Relaxed point defects in Ga2SnTe (I-42d)

Each is one defect in a periodic cell, named by the atoms that it adds and removes. Nearby atoms may have rearranged, and its site needn't be the most stable one. Unless it was free, the lattice is the bulk crystal's, which may come from another functional.

One Te vacancy (Ga24Sn12Te11, charge +2), relaxed in r2SCAN+rVV10:
47
Lattice="3.0799 -9.2397 -6.2137 3.0799 9.2397 -6.2137 9.2397 -3.0799 6.2137" pbc="T T T"
Sn 6.077 -3.1 -9.401
Ga 7.883 -1.86 -8.045
Ga 4.412 1.839 -8.023
Ga 4.645 -4.545 -7.763
Te 6.187 -6.155 -6.222
Sn 9.21 -3.048 -6.167
Sn 3.073 3.063 -6.163
Ga 4.537 -7.728 -4.724
Ga 13.948 -4.591 -4.728
Ga 10.664 -1.476 -4.7
Ga 4.547 4.642 -4.699
Ga 7.792 -4.63 -4.643
Ga 4.29 -1.742 -4.403
Ga 8.023 1.756 -4.377
Te 6.192 -9.229 -3.16
Sn 3.149 -6.168 -3.171
Te 12.259 -3.081 -3.18
Sn 9.239 -6.156 -3.101
Te 6.151 -3.123 -3.051
Te 6.137 3.136 -3.067
Te 12.32 3.056 -3.107
Sn 9.236 6.156 -3.112
Sn 9.244 -0.076 -3.037
Sn 3.068 0.075 -3.048
Ga 10.794 -10.885 -1.596
Ga 1.528 -1.464 -1.561
Ga 7.717 -7.614 -1.546
Ga 4.584 -4.762 -1.51
Ga 10.761 -4.71 -1.548
Ga 7.674 -1.465 -1.494
Ga 4.661 1.444 -1.512
Ga 10.782 1.438 -1.533
Ga 7.697 4.772 -1.519
Te 9.257 -9.258 -0.027
Sn 6.178 -6.165 -0.017
Sn 12.326 -6.171 -0.05
Te 3.092 -3.069 -0.02
Te 9.239 -3.094 0.013
Sn 6.195 0.026 0.023
Te 9.231 3.09 -0.023
Ga 10.872 -7.707 1.538
Ga 4.76 -1.544 1.532
Ga 7.598 -4.629 1.577
Ga 10.845 -1.556 1.569
Ga 7.613 1.574 1.568
Te 9.243 0.02 3.099
Sn 9.243 -3.071 6.164

One Te vacancy (Ga24Sn12Te11, charge -2), relaxed in r2SCAN+rVV10:
47
Lattice="3.0799 -9.2397 -6.2137 3.0799 9.2397 -6.2137 9.2397 -3.0799 6.2137" pbc="T T T"
Sn 6.212 -3.038 -9.337
Sn 6.129 3.035 -9.287
Ga 4.664 -4.413 -7.731
Ga 7.066 -1.024 -7.71
Ga 5.154 1.074 -7.689
Sn 8.913 -2.73 -6.346
Sn 3.295 2.794 -6.319
Te 6.233 -6.063 -6.189
Te 6.161 6.086 -6.215
Sn 3.418 -2.732 -6.097
Sn 8.941 2.691 -6.068
Ga 10.708 -1.496 -4.768
Ga 5.114 -0.882 -4.802
Ga 7.239 0.851 -4.785
Ga 4.556 -7.609 -4.687
Ga 13.941 -4.674 -4.721
Ga 4.483 4.51 -4.658
Ga 7.867 -4.429 -4.59
Te 12.332 -3.07 -3.18
Sn 9.197 -0.069 -3.162
Sn 3.146 -0.046 -3.152
Te 6.124 -9.211 -3.139
Sn 9.249 -6.088 -3.051
Te 6.15 3.009 -3.122
Te 12.309 3.046 -3.121
Sn 9.173 6.174 -3.078
Te 6.113 -3.049 -3.027
Ga 10.842 -10.9 -1.591
Ga 1.578 -1.468 -1.568
Ga 10.837 1.288 -1.601
Ga 7.636 -7.56 -1.534
Ga 4.654 -4.848 -1.505
Ga 10.879 -4.713 -1.497
Ga 7.757 -1.52 -1.499
Ga 4.571 1.459 -1.533
Ga 7.486 4.854 -1.548
Te 9.368 -9.151 -0.05
Te 9.175 3.082 -0.072
Sn 0.06 0.006 -0.002
Sn 6.173 0.004 -0.029
Te 9.153 -3.224 0.103
Ga 11.103 -7.545 1.547
Ga 4.701 -1.53 1.527
Ga 7.345 -4.822 1.618
Ga 10.898 -1.585 1.554
Ga 7.551 1.569 1.57
Te 9.277 0.053 3.105

One Te vacancy (Ga24Sn12Te11, charge -3, atomic moments summing to 0.6 μB), loosely relaxed in r2SCAN+rVV10:
47
Lattice="3.0799 -9.2397 -6.2137 3.0799 9.2397 -6.2137 9.2397 -3.0799 6.2137" pbc="T T T"
Sn 6.153 -3.007 -9.258
Te 9.162 -0.026 -9.295
Sn 6.166 3.039 -9.244
Ga 4.595 -4.464 -7.727
Ga 5.27 1.161 -7.511
Ga 6.882 -1.09 -7.441
Sn 8.917 -2.764 -6.318
Sn 3.296 2.87 -6.302
Te 6.207 -6.111 -6.21
Te 6.193 6.108 -6.192
Sn 3.317 -2.828 -6.071
Sn 9.038 2.765 -6.057
Ga 7.124 0.994 -4.975
Ga 5.211 -1.058 -4.938
Ga 13.915 -4.638 -4.676
Ga 10.655 -1.499 -4.715
Ga 4.558 -7.646 -4.649
Ga 7.875 -4.507 -4.619
Ga 4.457 4.595 -4.619
Sn 3.231 -0.129 -3.255
Sn 9.11 0.072 -3.27
Sn 9.264 -6.139 -3.059
Te 6.139 -3.076 -3.074
Te 12.336 -3.01 -3.122
Te 6.139 3.07 -3.128
Te 12.33 3.064 -3.096
Sn 9.201 6.164 -3.097
Ga 10.837 -10.922 -1.571
Ga 7.751 -1.465 -1.586
Ga 1.635 -1.438 -1.576
Ga 10.807 1.282 -1.628
Ga 4.572 1.442 -1.595
Ga 7.491 4.872 -1.559
Ga 7.639 -7.596 -1.549
Ga 4.718 -4.821 -1.499
Ga 10.886 -4.719 -1.526
Sn 6.165 0.003 -0.056
Te 9.176 3.101 -0.058
Te 9.333 -9.199 -0.033
Te 9.197 -3.16 0.032
Sn 0.069 -0.013 0.011
Ga 10.952 -1.607 1.531
Ga 7.564 1.545 1.544
Ga 11.039 -7.619 1.577
Ga 7.452 -4.759 1.572
Ga 4.713 -1.493 1.559
Te 9.276 -0.008 3.076

One Sn vacancy (Ga24Sn11Te12, charge +4), relaxed in r2SCAN+rVV10:
47
Lattice="3.0799 -9.2397 -6.2137 3.0799 9.2397 -6.2137 9.2397 -3.0799 6.2137" pbc="T T T"
Sn 6.333 -3.135 -9.272
Sn 6.022 3.091 -9.219
Ga 4.621 -4.428 -7.715
Ga 7.695 -1.568 -7.702
Ga 4.572 1.536 -7.705
Te 6.19 -6.119 -6.256
Sn 9.189 -3.074 -6.207
Sn 3.085 -2.997 -6.203
Te 6.149 0.002 -6.177
Te 12.326 0 -6.163
Te 6.179 6.088 -6.175
Ga 10.643 -1.568 -4.675
Ga 7.829 1.524 -4.671
Ga 4.505 4.508 -4.681
Ga 7.768 -4.573 -4.605
Ga 4.486 -1.506 -4.607
Ga 4.858 -7.319 -4.3
Ga 13.625 -5.065 -4.327
Sn 9.198 6.007 -3.188
Te 6.206 -9.286 -3.108
Sn 9.225 -6.117 -3.109
Te 12.281 -3.104 -3.125
Te 6.127 -3.04 -3.088
Sn 9.245 -0.017 -3.135
Sn 3.092 0.182 -3.121
Te 12.321 3.008 -3.137
Te 6.182 3.059 -3.139
Ga 10.366 -10.496 -1.985
Ga 1.918 -1.777 -1.901
Ga 7.741 -7.605 -1.567
Ga 4.673 -4.748 -1.566
Ga 7.712 -1.423 -1.566
Ga 10.8 1.361 -1.577
Ga 7.597 4.748 -1.56
Ga 10.732 -4.717 -1.522
Ga 4.699 1.452 -1.521
Te 9.231 3.075 -0.142
Sn 6.186 -6.193 -0.009
Te 9.227 -3.059 -0.004
Sn 12.288 -0.052 -0.007
Sn 6.219 0.019 -0.007
Ga 10.961 -7.698 1.5
Ga 7.667 -4.653 1.487
Ga 4.784 -1.542 1.495
Ga 10.78 -1.507 1.538
Ga 7.573 1.648 1.517
Te 9.25 0.134 3.089

One Sn vacancy (Ga24Sn11Te12, charge -4), loosely relaxed in r2SCAN+rVV10:
47
Lattice="3.0799 -9.2397 -6.2137 3.0799 9.2397 -6.2137 9.2397 -3.0799 6.2137" pbc="T T T"
Sn 6.13 -2.858 -9.543
Ga 4.601 -4.362 -7.958
Ga 7.718 -1.676 -7.81
Ga 4.593 1.682 -7.834
Te 6.036 -6.113 -6.329
Sn 9.228 -3.109 -6.203
Te 12.358 -0.174 -6.228
Te 6.097 -0.023 -6.199
Sn 3.12 3.135 -6.22
Ga 4.024 -8.187 -5.275
Ga 14.5 -4.114 -5.202
Ga 7.739 -4.695 -4.717
Ga 7.788 1.526 -4.669
Ga 4.574 4.728 -4.687
Ga 10.65 -1.561 -4.612
Ga 4.344 -1.533 -4.59
Sn 3.146 -6.373 -3.332
Te 6.133 -9.213 -3.139
Sn 9.224 -6.188 -3.108
Te 6.113 -3.092 -3.123
Te 12.298 -3.1 -3.115
Sn 9.206 -0.008 -3.082
Te 6.156 3.095 -3.102
Sn 2.889 -0.053 -2.925
Ga 4.573 -4.865 -1.641
Ga 10.719 -4.662 -1.551
Ga 4.545 1.464 -1.553
Ga 10.785 1.465 -1.578
Ga 7.734 -7.727 -1.533
Ga 7.624 -1.398 -1.513
Ga 7.759 4.734 -1.545
Ga 11.353 -11.406 -0.994
Ga 1.168 -1.085 -1
Sn 6.19 -6.195 -0.029
Sn 12.248 -6.181 -0.034
Te 3.213 -3.033 0.018
Te 9.2 -3.029 0.044
Te 9.373 3.181 0.001
Sn 6.127 0.088 0.058
Ga 10.828 -7.799 1.544
Ga 7.707 1.623 1.515
Ga 7.545 -4.657 1.623
Ga 10.932 -1.462 1.622
Ga 4.868 -1.535 1.749
Te 9.277 -6.153 3.096
Te 9.195 0.02 3.103
Sn 6.404 -3.024 3.336

One Sn vacancy (Ga24Sn11Te12, charge +2), relaxed in r2SCAN+rVV10:
47
Lattice="3.0799 -9.2397 -6.2137 3.0799 9.2397 -6.2137 9.2397 -3.0799 6.2137" pbc="T T T"
Sn 6.339 -3.14 -9.374
Sn 5.977 3.083 -9.19
Ga 4.587 -4.353 -7.811
Ga 7.665 -1.629 -7.7
Ga 4.492 1.47 -7.734
Te 6.171 -6.058 -6.288
Sn 9.251 -3.077 -6.199
Sn 9.226 3.069 -6.203
Te 6.105 6.174 -6.216
Te 6.064 -0.055 -6.12
Te 12.289 0.022 -6.122
Ga 7.872 1.403 -4.698
Ga 4.638 4.466 -4.67
Ga 7.744 -4.539 -4.614
Ga 10.786 -1.725 -4.571
Ga 4.298 -1.517 -4.449
Ga 4.822 -7.275 -4.331
Te 12.537 -3.259 -3.265
Sn 9.171 6.026 -3.192
Te 6.18 -9.25 -3.114
Sn 9.247 -6.079 -3.138
Te 6.086 -3.049 -3.06
Sn 9.281 -0.152 -3.145
Te 6.226 2.935 -3.122
Te 12.316 3.053 -3.078
Sn 2.772 0 -2.83
Ga 10.332 -10.483 -1.942
Ga 7.736 -7.552 -1.579
Ga 10.833 -4.659 -1.628
Ga 10.779 1.334 -1.632
Ga 4.596 -4.723 -1.532
Ga 7.706 -1.451 -1.527
Ga 4.594 1.386 -1.545
Ga 7.641 4.666 -1.544
Ga 1.078 -1.362 -1.156
Te 9.36 3.092 -0.136
Sn 12.297 -6.067 -0.001
Te 9.268 -3.07 -0.004
Sn 12.302 -0.037 0.002
Sn 6.212 0.055 -0.013
Ga 11.649 4.316 0.861
Ga 10.934 -7.643 1.549
Ga 7.676 -4.662 1.514
Ga 4.76 -1.53 1.474
Ga 7.621 1.697 1.477
Ga 10.86 -1.537 1.611
Te 9.218 0.138 3.083

One Sn vacancy (Ga24Sn11Te12, charge -2), loosely relaxed in r2SCAN+rVV10:
47
Lattice="3.0799 -9.2397 -6.2137 3.0799 9.2397 -6.2137 9.2397 -3.0799 6.2137" pbc="T T T"
Sn 6.095 -2.843 -9.514
Te 9.266 -0.02 -9.301
Ga 4.563 -4.393 -7.962
Ga 7.662 -1.661 -7.769
Ga 4.627 1.695 -7.835
Te 6.132 -6.051 -6.325
Te 12.401 -0.201 -6.256
Sn 9.224 -3.078 -6.2
Te 6.07 -0.012 -6.188
Ga 4.483 -8.104 -5.076
Ga 13.949 -4.245 -4.895
Ga 4.514 4.801 -4.761
Ga 7.802 -4.652 -4.668
Ga 10.623 -1.456 -4.683
Ga 7.746 1.564 -4.676
Ga 4.39 -1.591 -4.588
Sn 3.147 -6.358 -3.358
Te 6.106 3.166 -3.163
Sn 9.236 -6.195 -3.087
Te 6.157 -3.081 -3.1
Te 12.208 -3.022 -3.089
Sn 9.179 0.039 -3.111
Sn 3.067 0.11 -3.048
Sn 9.387 6.062 -2.984
Ga 4.57 -4.82 -1.668
Ga 10.803 1.489 -1.655
Ga 7.675 4.705 -1.554
Ga 7.773 -7.714 -1.496
Ga 10.722 -4.699 -1.52
Ga 7.678 -1.401 -1.507
Ga 4.65 1.528 -1.541
Ga 1.368 -0.481 -1.084
Ga 11.17 6.15 -0.936
Sn 12.348 0.095 -0.066
Sn 6.16 -6.195 -0.043
Sn 12.266 -6.197 -0.022
Te 9.231 -3.041 0.049
Te 3.112 -2.917 -0.034
Te 9.248 3.073 -0.031
Sn 6.171 0.068 0.053
Ga 10.812 -7.799 1.504
Ga 7.605 -4.737 1.585
Ga 10.93 -1.403 1.555
Ga 7.686 1.528 1.618
Ga 4.858 -1.539 1.688
Te 9.345 -6.122 3.113
Te 9.219 -0.073 3.157

One Sn vacancy (Ga24Sn11Te12, charge -3, atomic moments summing to 0.6 μB), relaxed in r2SCAN+rVV10:
47
Lattice="3.0799 -9.2397 -6.2137 3.0799 9.2397 -6.2137 9.2397 -3.0799 6.2137" pbc="T T T"
Sn 6.136 -2.866 -9.535
Ga 4.597 -4.374 -7.962
Ga 7.715 -1.678 -7.803
Ga 4.597 1.647 -7.83
Te 6.029 -6.105 -6.316
Sn 9.236 -3.113 -6.197
Te 12.363 -0.17 -6.218
Te 6.097 -0.036 -6.193
Sn 3.114 3.126 -6.226
Ga 4.055 -8.199 -5.276
Ga 14.495 -4.122 -5.225
Ga 7.736 -4.692 -4.715
Ga 7.778 1.525 -4.677
Ga 4.574 4.71 -4.698
Ga 4.351 -1.551 -4.587
Ga 10.67 -1.578 -4.608
Sn 3.12 -6.363 -3.317
Te 6.116 -9.206 -3.128
Sn 9.222 -6.183 -3.108
Te 6.121 -3.092 -3.121
Te 12.314 -3.122 -3.107
Sn 9.206 -0.014 -3.095
Te 6.157 3.103 -3.11
Sn 2.918 -0.025 -2.936
Ga 4.576 -4.853 -1.653
Ga 10.778 1.458 -1.589
Ga 7.734 -7.718 -1.538
Ga 10.707 -4.667 -1.545
Ga 7.632 -1.405 -1.516
Ga 4.554 1.487 -1.541
Ga 7.761 4.721 -1.539
Ga 11.286 -11.424 -1.009
Ga 1.234 -1.04 -1.018
Sn 6.186 -6.193 -0.023
Sn 12.255 -6.177 -0.038
Te 3.191 -3.022 0.025
Te 9.2 -3.03 0.048
Sn 6.144 0.095 0.048
Te 9.379 3.172 0.008
Ga 10.827 -7.77 1.538
Ga 7.706 1.618 1.532
Ga 7.547 -4.658 1.621
Ga 10.924 -1.465 1.614
Ga 4.846 -1.5 1.725
Te 9.283 -6.131 3.135
Te 9.194 0 3.122
Sn 6.37 -3.027 3.314

One Sn vacancy (Ga24Sn11Te12, charge +1, atomic moments summing to 0.5 μB), relaxed in r2SCAN+rVV10:
47
Lattice="3.0799 -9.2397 -6.2137 3.0799 9.2397 -6.2137 9.2397 -3.0799 6.2137" pbc="T T T"
Sn 6.228 -3.042 -9.502
Te 9.249 -0.067 -9.349
Sn 5.987 3.044 -9.219
Ga 4.601 -4.334 -7.855
Ga 7.638 -1.725 -7.737
Ga 4.497 1.473 -7.722
Te 6.148 -6.078 -6.293
Sn 9.259 -3.104 -6.208
Te 12.278 -0.028 -6.154
Sn 9.234 3.024 -6.234
Sn 3.09 3.063 -6.202
Te 6.082 -0.082 -6.14
Ga 14.66 -4.41 -5.248
Ga 7.837 1.423 -4.688
Ga 4.632 4.549 -4.671
Ga 7.758 -4.571 -4.623
Ga 10.726 -1.692 -4.56
Ga 4.311 -1.527 -4.483
Ga 4.771 -7.385 -4.395
Te 12.448 -3.233 -3.215
Sn 9.181 5.968 -3.177
Sn 9.253 -6.1 -3.124
Te 6.099 -3.061 -3.075
Sn 9.262 -0.096 -3.116
Te 6.205 2.975 -3.117
Te 12.351 3.037 -3.092
Sn 2.805 -0.031 -2.853
Ga 10.422 -10.628 -1.875
Ga 7.734 -7.61 -1.611
Ga 4.61 -4.75 -1.553
Ga 10.782 -4.644 -1.578
Ga 4.584 1.388 -1.552
Ga 10.795 1.368 -1.599
Ga 7.696 -1.445 -1.526
Ga 7.687 4.611 -1.494
Ga 1.076 -1.332 -1.157
Te 9.448 3.143 -0.058
Sn 12.287 -6.094 -0.014
Te 3.085 -3.063 -0.019
Te 9.241 -3.059 0.032
Sn 6.225 0.08 -0.006
Ga 10.917 -7.692 1.523
Ga 7.667 -4.718 1.51
Ga 4.811 -1.537 1.492
Ga 7.662 1.712 1.48
Ga 10.895 -1.525 1.62
Te 9.216 0.1 3.101

One Ga vacancy (Ga23Sn12Te12, charge -3), loosely relaxed in r2SCAN+rVV10:
47
Lattice="3.0799 -9.2397 -6.2137 3.0799 9.2397 -6.2137 9.2397 -3.0799 6.2137" pbc="T T T"
Sn 6.135 -3.03 -9.348
Ga 4.691 1.737 -7.873
Ga 4.649 -4.496 -7.768
Ga 7.75 -1.647 -7.807
Te 6.083 -6.191 -6.224
Sn 9.226 -3.098 -6.216
Te 6.149 -0.013 -6.227
Te 12.288 -0.042 -6.247
Sn 3.13 3.098 -6.248
Sn 3.36 -8.801 -5.797
Ga 7.76 -4.684 -4.738
Ga 14.054 -4.469 -4.731
Ga 10.652 -1.558 -4.658
Ga 7.815 1.534 -4.682
Ga 4.521 4.69 -4.682
Ga 4.47 -1.543 -4.647
Sn 3.274 -6.524 -3.487
Te 6.06 -9.209 -3.178
Sn 9.192 -6.189 -3.112
Te 6.135 -3.121 -3.134
Te 12.276 -3.088 -3.084
Sn 9.219 -0.014 -3.098
Te 6.153 3.095 -3.123
Sn 3.042 -0.038 -3.027
Ga 4.472 -4.888 -1.704
Ga 7.627 -7.699 -1.605
Ga 10.786 1.439 -1.568
Ga 7.714 4.732 -1.553
Ga 10.746 -4.763 -1.542
Ga 7.642 -1.436 -1.55
Ga 4.576 1.494 -1.53
Ga 10.901 -11.018 -1.414
Ga 1.407 -1.313 -1.324
Sn 6.134 -6.162 -0.081
Sn 12.281 -6.204 0.022
Te 3.145 -3.06 0
Te 9.229 -3.068 0.006
Sn 6.121 0.021 0.018
Te 9.273 3.109 0.001
Ga 7.554 -4.657 1.537
Ga 10.897 -7.814 1.633
Ga 10.949 -1.53 1.571
Ga 7.612 1.55 1.551
Ga 4.721 -1.506 1.671
Te 9.232 -6.138 3.109
Sn 6.227 -3.075 3.15
Te 9.243 -0.002 3.1

One Ga vacancy (Ga23Sn12Te12, charge -2, atomic moments summing to 0.6 μB), loosely relaxed in r2SCAN+rVV10:
47
Lattice="3.0799 -9.2397 -6.2137 3.0799 9.2397 -6.2137 9.2397 -3.0799 6.2137" pbc="T T T"
Te 9.147 0.025 -9.379
Sn 6.137 -3.028 -9.344
Ga 4.667 -4.522 -7.781
Ga 7.755 -1.652 -7.804
Ga 4.643 1.653 -7.823
Te 6.08 -6.206 -6.222
Sn 9.228 -3.1 -6.215
Te 6.146 -0.033 -6.219
Te 12.274 -0.038 -6.235
Sn 3.115 3.103 -6.238
Sn 3.307 -8.781 -5.768
Ga 7.771 -4.701 -4.753
Ga 14.032 -4.474 -4.703
Ga 7.781 1.54 -4.672
Ga 4.513 4.689 -4.684
Ga 4.468 -1.567 -4.641
Ga 10.635 -1.551 -4.647
Sn 3.126 -6.517 -3.448
Sn 9.19 -6.199 -3.119
Te 6.157 -3.125 -3.145
Te 12.246 -3.101 -3.076
Sn 3.076 0.004 -3.055
Sn 9.209 0.004 -3.099
Te 6.15 3.119 -3.124
Ga 4.57 -4.928 -1.756
Ga 7.638 -7.705 -1.61
Ga 10.789 1.447 -1.571
Ga 7.718 4.739 -1.553
Ga 10.723 -4.772 -1.543
Ga 7.648 -1.437 -1.543
Ga 4.6 1.509 -1.53
Ga 10.885 -10.987 -1.425
Ga 1.526 -1.255 -1.299
Sn 6.156 -6.195 -0.057
Sn 12.306 -6.197 -0.014
Te 3.149 -3.111 -0.035
Te 9.227 -3.075 0.004
Sn 6.133 0.028 0.011
Te 9.284 3.117 -0.004
Ga 7.568 -4.654 1.545
Ga 7.622 1.555 1.549
Ga 10.875 -7.763 1.562
Ga 4.72 -1.505 1.64
Ga 10.925 -1.527 1.559
Sn 6.224 -3.074 3.141
Te 9.242 -0.001 3.1
Te 9.275 -6.101 3.171

One interstitial Te atom (Ga24Sn12Te13, charge -2), relaxed in r2SCAN+rVV10:
49
Lattice="3.0799 -9.2397 -6.2137 3.0799 9.2397 -6.2137 9.2397 -3.0799 6.2137" pbc="T T T"
Sn 6.122 3.038 -9.271
Sn 6.191 -3.083 -9.244
Ga 7.757 -1.626 -7.745
Ga 4.537 1.666 -7.664
Ga 4.848 -4.437 -7.443
Sn 9.319 -3.087 -6.242
Te 6.126 -0.027 -6.194
Te 6.048 5.955 -6.173
Te 6.322 -6.173 -6.08
Sn 3.224 -3.041 -6.014
Ga 10.697 -1.516 -4.669
Ga 7.805 1.505 -4.725
Ga 4.328 4.514 -4.664
Ga 4.513 -7.694 -4.624
Ga 7.934 -4.624 -4.592
Ga 14.05 -4.581 -4.594
Ga 4.413 -1.355 -4.411
Sn 9.401 -6.323 -3.269
Te 6.145 -3.191 -3.241
Te 6.28 3.231 -3.229
Te 6.177 -9.193 -3.063
Te 12.339 -3.094 -3.105
Sn 9.269 0.043 -3.126
Sn 3.209 0.451 -2.877
Te 12.409 -8.878 -2.718
Ga 11.016 -5.056 -1.693
Ga 7.902 -1.686 -1.71
Ga 7.891 4.992 -1.726
Ga 7.82 -7.574 -1.581
Ga 4.651 -4.798 -1.551
Ga 11.031 -10.766 -1.515
Ga 1.713 -1.38 -1.544
Ga 10.801 1.445 -1.487
Ga 5.217 1.817 -1.225
Sn 5.378 -0.789 -0.891
Te 9.37 -3.503 -0.28
Te 9.328 3.312 -0.137
Te 9.309 -9.249 0.021
Sn 6.224 -6.209 -0.013
Sn 0.094 -0.038 0.021
Sn 12.081 -0.178 0.15
Ga 6.997 2.04 0.551
Te 7.932 -0.417 0.708
Ga 7.657 -4.637 1.504
Ga 4.638 -1.548 1.494
Ga 10.902 -7.689 1.603
Ga 10.459 -1.66 1.747
Sn 6.414 -2.824 2.963
Te 9.293 -6.128 3.144

One interstitial Te atom (Ga24Sn12Te13, charge -1, atomic moments summing to 0.5 μB), loosely relaxed in r2SCAN+rVV10:
49
Lattice="3.0799 -9.2397 -6.2137 3.0799 9.2397 -6.2137 9.2397 -3.0799 6.2137" pbc="T T T"
Te 9.244 0.019 -9.276
Sn 6.132 3.038 -9.28
Sn 6.172 -3.069 -9.246
Ga 7.743 -1.634 -7.737
Ga 4.554 1.637 -7.706
Ga 4.871 -4.449 -7.45
Sn 9.291 -3.093 -6.225
Te 6.144 -0.004 -6.196
Te 6.063 5.963 -6.194
Sn 3.128 9.165 -6.181
Te 6.268 -6.163 -6.025
Sn 3.251 -3.075 -6.01
Ga 10.704 -1.524 -4.681
Ga 7.807 1.543 -4.724
Ga 4.483 -7.741 -4.612
Ga 13.979 -4.633 -4.614
Ga 4.353 4.554 -4.644
Ga 7.91 -4.603 -4.544
Ga 4.469 -1.361 -4.446
Sn 9.371 -6.343 -3.276
Sn 9.314 0.087 -3.163
Te 6.279 3.259 -3.221
Te 6.193 -3.111 -3.11
Te 12.327 -3.108 -3.105
Sn 3.165 0.366 -2.901
Ga 11.028 -5.091 -1.682
Ga 8.083 -1.657 -1.661
Ga 7.876 4.981 -1.685
Ga 7.812 -7.611 -1.586
Ga 11.001 -10.8 -1.509
Ga 4.66 -4.813 -1.54
Ga 1.68 -1.401 -1.513
Ga 10.806 1.519 -1.535
Ga 5.015 1.83 -1.352
Sn 5.405 -0.761 -0.891
Te 9.5 -3.461 -0.162
Te 9.24 3.231 -0.133
Te 9.315 -9.262 0.008
Sn 6.259 -6.199 -0.015
Sn 12.165 -0.068 0.046
Ga 6.851 1.946 0.505
Te 7.891 -0.473 0.743
Ga 7.671 -4.6 1.494
Ga 4.623 -1.559 1.498
Ga 10.905 -7.709 1.593
Ga 10.632 -1.449 1.711
Sn 6.38 -2.846 2.977
Te 9.31 -6.107 3.115
Te 9.339 0.32 3.505

One interstitial Te atom (Ga24Sn12Te13, charge -3, atomic moments summing to 0.6 μB), loosely relaxed in r2SCAN+rVV10:
49
Lattice="3.0799 -9.2397 -6.2137 3.0799 9.2397 -6.2137 9.2397 -3.0799 6.2137" pbc="T T T"
Sn 6.114 2.997 -9.272
Sn 6.217 -3.098 -9.23
Ga 7.777 -1.634 -7.73
Ga 4.534 1.653 -7.633
Ga 4.89 -4.414 -7.378
Sn 9.327 -3.109 -6.22
Te 6.141 -0.036 -6.163
Te 12.375 -0.046 -6.171
Te 6.075 5.956 -6.18
Te 6.365 -6.206 -6.077
Sn 3.234 -3.021 -5.972
Ga 7.856 1.503 -4.718
Ga 4.344 4.513 -4.691
Ga 4.535 -7.722 -4.626
Ga 14.101 -4.562 -4.578
Ga 10.681 -1.529 -4.63
Ga 7.969 -4.674 -4.548
Ga 4.336 -1.296 -4.351
Te 6.079 -3.269 -3.313
Sn 9.465 -6.371 -3.236
Te 6.305 3.241 -3.243
Te 6.22 -9.229 -3.092
Te 12.348 -3.109 -3.087
Sn 9.231 0 -3.076
Te 12.338 3.06 -3.086
Sn 3.096 0.564 -2.903
Te 12.325 -8.737 -2.597
Ga 11.016 -5.051 -1.651
Ga 7.69 -1.61 -1.691
Ga 7.905 5.021 -1.742
Ga 7.834 -7.611 -1.587
Ga 4.633 -4.82 -1.57
Ga 1.733 -1.412 -1.619
Ga 11.058 -10.768 -1.524
Ga 10.802 1.388 -1.482
Ga 5.363 1.851 -1.164
Sn 5.19 -0.742 -1.123
Te 9.312 -3.477 -0.356
Te 9.382 3.343 -0.157
Sn 6.234 -6.21 -0.043
Sn 0.139 -0.057 -0.009
Sn 12.063 -0.221 0.202
Ga 7.107 2.069 0.588
Te 7.936 -0.416 0.757
Ga 4.782 -1.472 1.38
Ga 7.684 -4.643 1.46
Ga 10.906 -7.716 1.6
Ga 10.245 -1.61 1.756
Sn 6.449 -2.822 2.927

One interstitial Sn atom (Ga24Sn13Te12, charge +2), relaxed in r2SCAN+rVV10:
49
Lattice="3.0799 -9.2397 -6.2137 3.0799 9.2397 -6.2137 9.2397 -3.0799 6.2137" pbc="T T T"
Sn 6.142 -3.006 -9.389
Ga 7.886 -1.492 -7.971
Ga 4.447 -4.54 -7.941
Ga 4.599 1.753 -7.783
Sn 3.092 -9.194 -6.221
Te 6.167 -6.137 -6.236
Sn 6.165 -3.001 -6.214
Sn 9.332 -2.982 -6.235
Te 6.177 0.127 -6.235
Ga 4.497 -7.635 -4.682
Ga 13.92 -4.512 -4.665
Ga 4.513 4.658 -4.675
Ga 10.671 -1.398 -4.636
Ga 7.821 1.632 -4.624
Ga 7.976 -4.62 -4.535
Ga 4.37 -1.359 -4.548
Te 6.281 -9.089 -3.23
Sn 3.118 -6.111 -3.097
Te 12.311 -2.966 -3.119
Sn 9.24 0.1 -3.081
Te 6.123 3.127 -3.117
Sn 9.219 6.176 -3.105
Sn 9.379 -6.168 -3.002
Te 6.187 -2.986 -3.011
Sn 2.937 0.137 -3
Ga 10.837 -4.579 -1.557
Ga 4.642 1.469 -1.564
Ga 7.686 4.719 -1.583
Ga 10.743 -10.893 -1.533
Ga 7.723 -7.524 -1.506
Ga 4.636 -4.691 -1.535
Ga 1.5 -1.45 -1.516
Ga 7.754 -1.343 -1.515
Ga 10.788 1.509 -1.541
Te 9.259 -9.194 -0.003
Sn 6.18 -6.093 0.019
Sn 12.259 -6.117 0.013
Te 3.083 -3.047 -0.006
Te 9.24 -3.039 -0.008
Sn 6.156 0.045 -0.012
Sn 12.303 0.063 -0.002
Te 9.239 3.145 -0.002
Ga 4.765 -1.532 1.516
Ga 10.864 -1.491 1.518
Ga 7.583 1.6 1.512
Ga 10.875 -7.691 1.598
Ga 7.608 -4.569 1.574
Te 9.128 -0.036 3.02
Te 9.241 -6.118 3.101
